Relaxed structures: CoSi2 on Cd2SeTe(110)

The contact is strained to fit the semiconductor's face, in one or more orientations, and the learned potential PET-MAD chose the terminations. DFT then relaxed each cell, with the semiconductor's middle held.

A periodic cell with two interfaces (Cd39Co33Se18Si63Te22), relaxed in r2SCAN:
175
Lattice="4.5008 6.3242 0 -9.0015 6.3242 0 -0.7599 2.7826 44.2365" pbc="T T T"
Te -2.25 1.58 0
Cd -4.501 6.213 0
Cd 0 6.213 0
Te -6.751 7.905 0
Te -2.25 7.905 0
Cd -4.501 12.537 0
Cd -2.25 3.273 2.25
Se -4.501 4.744 2.25
Se 0 4.743 2.25
Cd -6.751 9.598 2.25
Cd -2.25 9.598 2.25
Se -4.501 11.068 2.25
Cd -4.501 6.213 4.5
Cd 0 6.213 4.5
Te -6.751 7.905 4.5
Te -2.25 7.905 4.5
Te 2.25 7.905 4.5
Cd -4.501 12.537 4.5
Se -0.001 4.725 6.731
Cd -6.74 9.606 6.735
Se -4.489 11.054 6.714
Cd -2.258 3.259 6.765
Se -4.46 4.779 6.778
Cd -2.206 9.611 6.752
Cd -0.033 6.248 8.923
Te -6.679 7.802 8.899
Cd -4.529 12.61 8.884
Te 2.216 7.921 9.043
Cd -4.333 6.232 9.054
Te -2.179 8.043 9.083
Cd -6.75 9.663 10.943
Se -0.047 4.65 11.099
Se -4.511 11.076 11.072
Cd -2.123 9.945 11.233
Cd -2.355 3.231 11.36
Se -4.342 5.005 11.436
Te -1.715 8.18 13.387
Te 2.201 7.549 13.505
Te -7.036 8.13 13.468
Cd -4.669 11.871 13.608
Cd 0.044 3.962 13.704
Cd -3.789 6.143 13.985
Co -5.635 7.691 15.614
Si -3.556 3.835 15.747
Co -1.448 4.71 15.703
Si -5.861 5.391 15.743
Co -1.342 9.333 15.709
Si -1.492 2.39 15.752
Si 0.727 5.513 15.797
Si -7.859 6.88 15.793
Co 0.871 7.814 15.774
Si -3.599 8.646 15.758
Si -5.611 10.051 15.752
Co -3.533 10.942 15.769
Si -1.239 6.941 15.868
Co -0.159 1.491 17.349
Co 2.057 4.59 17.362
Si -6.903 8.559 17.439
Si -0.184 3.848 17.486
Si -4.673 6.941 17.549
Si 2.118 6.977 17.488
Si -4.737 11.758 17.528
Co -4.767 4.557 17.579
Si -2.56 5.415 17.573
Co -2.454 7.796 17.565
Si -0.191 8.556 17.623
Si -2.487 10.163 17.636
Si -1.315 2.25 19.29
Co -1.312 4.601 19.331
Si 0.914 5.391 19.297
Si -8.072 7.013 19.299
Co -5.852 7.796 19.328
Si -5.839 10.144 19.311
Si -3.481 3.754 19.372
Si -5.934 5.469 19.369
Si -1.231 6.924 19.365
Co 0.994 7.727 19.35
Si -3.677 8.633 19.366
Co -3.65 10.988 19.396
Co -4.702 4.612 21.132
Si -4.657 6.955 21.149
Co -2.45 7.774 21.129
Si -0.233 8.586 21.146
Si -0.156 3.799 21.157
Si -2.501 5.434 21.152
Si 2.105 6.952 21.185
Co -9.211 7.788 21.162
Si -7.015 8.606 21.157
Si -2.395 10.111 21.157
Co -6.966 10.942 21.168
Si -4.797 11.791 21.189
Si -1.395 2.297 22.957
Si -3.536 3.798 22.96
Co -1.338 4.626 22.97
Si -5.875 5.435 22.966
Si 0.85 5.448 22.966
Si -8.01 6.954 22.967
Si -1.286 6.965 22.965
Co -5.824 7.778 22.966
Co 0.917 7.782 22.984
Si -3.625 8.598 22.965
Si -5.771 10.105 22.971
Co -3.575 10.938 22.951
Si -0.168 3.812 24.788
Co -4.702 4.612 24.776
Si -2.496 5.435 24.79
Si -4.666 6.966 24.792
Si 2.086 6.961 24.792
Co -9.216 7.783 24.763
Co -2.458 7.78 24.781
Si -7.006 8.6 24.793
Si -0.255 8.598 24.797
Si -2.41 10.121 24.783
Co -6.962 10.95 24.776
Si -4.751 11.756 24.78
Si 0.891 5.434 26.592
Si -1.315 6.989 26.591
Co -5.828 7.767 26.628
Si -3.605 8.579 26.611
Si 3.119 8.586 26.555
Si -5.79 10.143 26.598
Si 0.963 10.141 26.574
Co -3.575 10.926 26.635
Si -1.359 11.722 26.602
Si -3.543 13.264 26.573
Co -1.336 4.633 26.672
Co 0.91 7.779 26.677
Si -0.08 3.722 28.242
Si -4.539 6.853 28.263
Si 2.22 6.918 28.32
Si -0.367 8.637 28.303
Si -4.781 11.795 28.349
Co -4.741 14.12 28.348
Si -2.523 5.459 28.388
Si -2.351 10.126 28.375
Co -0.166 10.9 28.378
Co -6.969 10.986 28.381
Co -2.452 7.768 28.473
Te -6.817 8.433 28.901
Cd -0.998 7.139 30.52
Te -3.452 4.195 30.645
Cd -4.035 8.198 30.59
Cd 3.258 8.675 30.572
Te -3.596 11.03 30.612
Te 0.849 4.972 30.656
Cd -2.973 12.642 32.884
Cd -3.095 5.878 33.015
Se -5.163 7.592 32.963
Se -5.281 13.996 33.034
Cd 1.54 6.18 33.174
Se -0.871 7.398 33.206
Te -3.005 10.832 35.109
Cd -5.159 9.033 35.241
Cd -0.754 2.709 35.334
Te -3.069 4.276 35.291
Cd -0.884 9.012 35.319
Te -7.465 10.649 35.262
Cd -3.031 6.048 37.485
Cd 1.488 6.054 37.486
Se -5.247 7.546 37.473
Se -0.782 7.502 37.519
Cd -2.991 12.372 37.47
Se -5.254 13.829 37.518
Cd -0.76 2.671 39.736
Te -3.01 4.363 39.736
Cd -5.261 8.996 39.736
Cd -0.76 8.996 39.736
Te -7.511 10.687 39.736
Te -3.01 10.687 39.736
Cd -3.01 6.056 41.986
Cd 1.491 6.056 41.986
Se -5.261 7.526 41.986
Se -0.76 7.526 41.986
Cd -3.01 12.38 41.986
Se -5.261 13.85 41.986

A periodic cell with two interfaces (Cd38Co37Se20Si60Te22), relaxed in r2SCAN:
177
Lattice="4.5008 6.3242 0 -9.0015 6.3242 0 5.337 -1.8495 44.3228" pbc="T T T"
Te -2.25 1.58 0
Cd -4.501 6.213 0
Cd 0 6.213 0
Te -6.751 7.905 0
Te -2.25 7.905 0
Cd -4.501 12.537 0
Cd -2.25 3.273 2.25
Cd 2.25 3.273 2.25
Se -4.501 4.744 2.25
Se 0 4.743 2.25
Cd -2.25 9.598 2.25
Se -4.501 11.068 2.25
Cd -4.501 6.213 4.5
Cd 0 6.213 4.5
Cd 4.501 6.213 4.5
Te -6.751 7.905 4.5
Te -2.25 7.905 4.5
Te 2.25 7.905 4.5
Se -4.506 4.732 6.713
Se -0.044 4.736 6.749
Cd -2.273 3.248 6.766
Cd 2.216 3.269 6.768
Cd -2.265 9.592 6.766
Se -4.527 11.055 6.753
Cd -4.492 6.206 8.935
Te 2.206 1.529 8.989
Cd -0.126 6.234 8.974
Cd 4.448 6.166 9.03
Te 2.18 7.827 8.984
Te -2.306 7.995 9.086
Cd -2.479 3.279 11.124
Se -0.124 4.633 11.144
Cd -2.247 9.962 11.108
Cd 2.216 3.252 11.179
Se -4.481 4.962 11.228
Se 4.377 4.812 11.352
Cd -0.682 4.738 13.722
Te 1.846 8.149 13.719
Te 1.947 2.222 13.878
Te -3.411 7.008 14.017
Te -1.779 9.602 14.025
Cd 3.662 4.735 14.153
Co 0.139 8.949 15.501
Co 0.84 3.685 15.645
Co -2.179 5.698 15.646
Co 3.068 6.897 15.597
Co -5.25 7.903 15.558
Co -2.995 11.038 15.626
Co -1.819 3.144 15.685
Si -3.422 4.215 16.848
Si 1.966 5.278 16.841
Si -6.336 6.32 16.839
Si -1.046 7.369 16.76
Si -0.239 2.074 16.892
Si 4.547 5.811 16.949
Si -3.705 6.864 16.895
Si -4.096 9.462 16.854
Si -1.428 9.987 16.905
Si 2.331 2.639 16.987
Si -0.605 4.756 16.972
Si 1.531 7.853 16.984
Co -1.829 3.157 18.199
Co 3.443 4.215 18.244
Co -4.826 5.269 18.192
Co 0.428 6.344 18.238
Co -2.547 8.415 18.163
Co 1.2 1.063 18.261
Si 2.323 2.64 19.541
Si -0.704 4.729 19.52
Si 4.564 5.793 19.517
Si -3.688 6.851 19.489
Si 1.564 7.924 19.533
Si -1.447 9.995 19.484
Si 2.695 -0.011 19.596
Si -0.338 2.11 19.601
Si 4.957 3.141 19.578
Si -3.321 4.208 19.591
Si 1.925 5.265 19.595
Si -1.087 7.378 19.597
Co 3.828 1.569 20.879
Co 0.797 3.68 20.88
Co 6.074 4.728 20.868
Co -2.211 5.785 20.878
Co 3.05 6.844 20.875
Co 0.039 8.958 20.877
Si 2.692 -0.009 22.167
Si -0.324 2.098 22.177
Si 2.31 2.623 22.25
Si 4.94 3.157 22.169
Si -3.331 4.204 22.18
Si 1.93 5.258 22.171
Si 4.561 5.784 22.239
Si -1.083 7.367 22.176
Si 1.547 7.896 22.247
Si -0.703 4.736 22.255
Si -3.696 6.841 22.271
Si -1.449 10.005 22.264
Co 1.181 1.029 23.539
Co 3.447 4.21 23.547
Co 0.431 6.32 23.544
Co -1.837 3.143 23.555
Co -4.834 5.25 23.568
Co -2.572 8.44 23.566
Si 2.327 2.618 24.817
Si -0.711 4.733 24.82
Si 4.564 5.784 24.844
Si -3.7 6.843 24.848
Si 1.547 7.891 24.839
Si 2.668 -0.012 24.93
Si -0.322 2.078 24.914
Si -3.347 4.177 24.946
Si 1.949 5.282 24.912
Si -1.075 7.362 24.912
Si -1.455 10.008 24.876
Si 4.938 3.175 24.959
Co 0.817 3.686 26.132
Co 3.816 1.577 26.204
Co -2.213 5.773 26.178
Co 3.062 6.843 26.247
Co 6.038 4.739 26.295
Co 0.047 8.927 26.264
Si 2.663 0.042 27.445
Si -1.067 7.299 27.439
Si -0.249 2.116 27.474
Si -3.353 4.246 27.535
Si 1.871 5.252 27.487
Si 2.328 2.68 27.55
Si 4.95 3.097 27.575
Si -0.721 4.684 27.556
Si 4.566 5.859 27.623
Si -3.7 6.821 27.607
Si 1.514 7.808 27.57
Si -1.46 9.967 27.606
Co -1.843 3.046 28.76
Co 3.413 4.299 28.83
Co -4.954 5.309 28.837
Co 1.266 1.119 28.883
Co 0.344 6.256 28.878
Co -2.447 8.282 28.868
Cd 0.803 3.685 30.078
Se 1.722 7.807 30.143
Se -1.447 9.982 30.189
Te 3.294 0.862 30.443
Te 4.276 6.016 30.478
Te -1.596 6.455 30.597
Cd 4.905 3.24 30.819
Cd -3.287 4.194 30.837
Se 0.797 3.039 32.899
Cd 3.131 7.835 32.976
Cd -1.302 7.854 33.063
Cd 2.866 1.379 33.231
Se 0.916 9.341 33.255
Se 5.266 2.671 33.381
Te 3.055 6.072 35.189
Cd 0.802 4.344 35.26
Te -1.371 6.116 35.304
Te 3.018 -0.338 35.392
Cd 5.255 4.341 35.419
Cd -3.616 4.457 35.474
Se 0.81 2.91 37.537
Cd 3.09 7.702 37.518
Cd 3.039 1.433 37.584
Se 5.309 2.856 37.631
Cd -1.407 7.759 37.578
Se 0.855 9.204 37.617
Te 3.087 -0.269 39.823
Cd -3.665 4.364 39.823
Cd 0.836 4.364 39.823
Cd 5.337 4.364 39.823
Te -1.414 6.055 39.823
Te 3.087 6.055 39.823
Cd 3.087 1.424 42.073
Se 0.836 2.894 42.073
Se 5.337 2.894 42.073
Cd -1.414 7.748 42.073
Cd 3.087 7.748 42.073
Se 0.836 9.218 42.073

A periodic cell with two interfaces (Cd26Co22Se12Si42Te14), relaxed in r2SCAN:
116
Lattice="0 6.3242 0 -9.0015 0 0 3.0755 2.2335 43.1907" pbc="T T T"
Te -6.751 1.581 0
Te -2.25 1.581 0
Cd -4.501 6.213 0
Cd 0 6.213 0
Cd -6.751 3.273 2.25
Cd -2.25 3.273 2.25
Se -4.501 4.743 2.25
Se 0 4.743 2.25
Te -6.751 1.581 4.5
Te -2.25 1.581 4.5
Cd -4.501 6.213 4.5
Cd 0 6.213 4.5
Cd -6.763 3.295 6.742
Se -4.49 4.726 6.719
Se -0.019 4.746 6.747
Cd -2.246 3.241 6.785
Te -6.763 1.545 8.941
Cd -4.469 6.245 8.922
Cd -0.058 6.254 8.973
Te -2.264 1.646 9.109
Cd -6.721 3.327 11.108
Se -4.505 4.758 11.137
Se 0.006 4.731 11.202
Cd -2.257 3.367 11.422
Te -6.798 1.678 13.343
Te -2.39 1.359 13.469
Cd -4.856 5.899 13.534
Cd 0.033 5.894 13.553
Co -7.191 2.639 15.696
Co -1.192 6.947 15.676
Si -0.439 2.792 15.832
Si -6.493 4.797 15.803
Co -4.236 4.82 15.824
Si -1.964 4.751 15.796
Si -4.945 2.736 15.899
Si -3.439 6.877 15.876
Si 1.024 6.859 15.909
Co -4.194 1.627 17.669
Si -1.917 1.613 17.666
Si -6.471 1.661 17.699
Si 1.07 3.681 17.683
Si -3.451 3.793 17.726
Co -1.199 3.75 17.735
Co -7.211 5.837 17.723
Si -0.492 5.89 17.669
Si -4.965 5.799 17.754
Si -4.938 2.646 19.62
Co -7.192 2.674 19.622
Si -0.452 2.731 19.647
Si -6.466 4.82 19.65
Si -3.456 6.931 19.618
Co -1.199 6.909 19.584
Si 1.059 6.861 19.65
Co -4.204 4.791 19.657
Si -1.944 4.763 19.655
Co -4.2 1.624 21.53
Si -1.948 1.607 21.505
Si -6.458 1.658 21.543
Si -0.463 5.893 21.533
Co -1.199 3.748 21.569
Si 1.065 3.69 21.557
Si -3.464 3.772 21.572
Co -7.2 5.839 21.576
Si -4.941 5.804 21.579
Si -4.949 2.644 23.439
Si -3.465 6.927 23.448
Co -1.211 6.936 23.428
Co -7.201 2.655 23.498
Si -0.46 2.731 23.467
Si -6.456 4.817 23.491
Co -4.198 4.781 23.52
Si -1.943 4.777 23.472
Si 1.052 6.848 23.48
Si -0.498 5.943 25.327
Si -6.481 1.645 25.434
Co -4.224 1.62 25.353
Si -1.977 1.609 25.353
Si 1.103 3.676 25.365
Si -3.458 3.77 25.431
Co -1.163 3.776 25.419
Si -4.934 5.79 25.444
Co 1.761 5.818 25.455
Si -4.943 2.622 27.211
Si -0.467 2.604 27.177
Si -1.996 4.86 27.217
Si -6.358 4.84 27.298
Si -3.51 6.944 27.328
Co -1.24 6.917 27.285
Si 1.03 6.947 27.308
Co 0.33 4.745 27.389
Co -4.177 4.751 27.442
Co 1.804 2.711 27.463
Cd -1.718 1.787 29.599
Cd -5.878 1.867 29.653
Te 0.688 3.705 29.714
Te -3.695 3.869 29.815
Cd 0.88 5.568 31.887
Cd -3.625 5.568 32.011
Se -5.897 6.997 31.991
Se -1.384 6.983 32.015
Te 0.823 3.846 34.145
Cd -1.41 2.139 34.235
Cd -5.938 2.172 34.237
Te -3.666 3.813 34.219
Cd -3.673 5.52 36.45
Cd 0.83 5.495 36.427
Se -5.929 6.976 36.447
Se -1.414 6.97 36.461
Cd -5.926 2.122 38.691
Cd -1.425 2.122 38.691
Te -3.676 3.814 38.691
Te 0.825 3.814 38.691
Cd -3.676 5.507 40.941
Cd 0.825 5.507 40.941
Se -5.926 6.977 40.941
Se -1.425 6.977 40.941
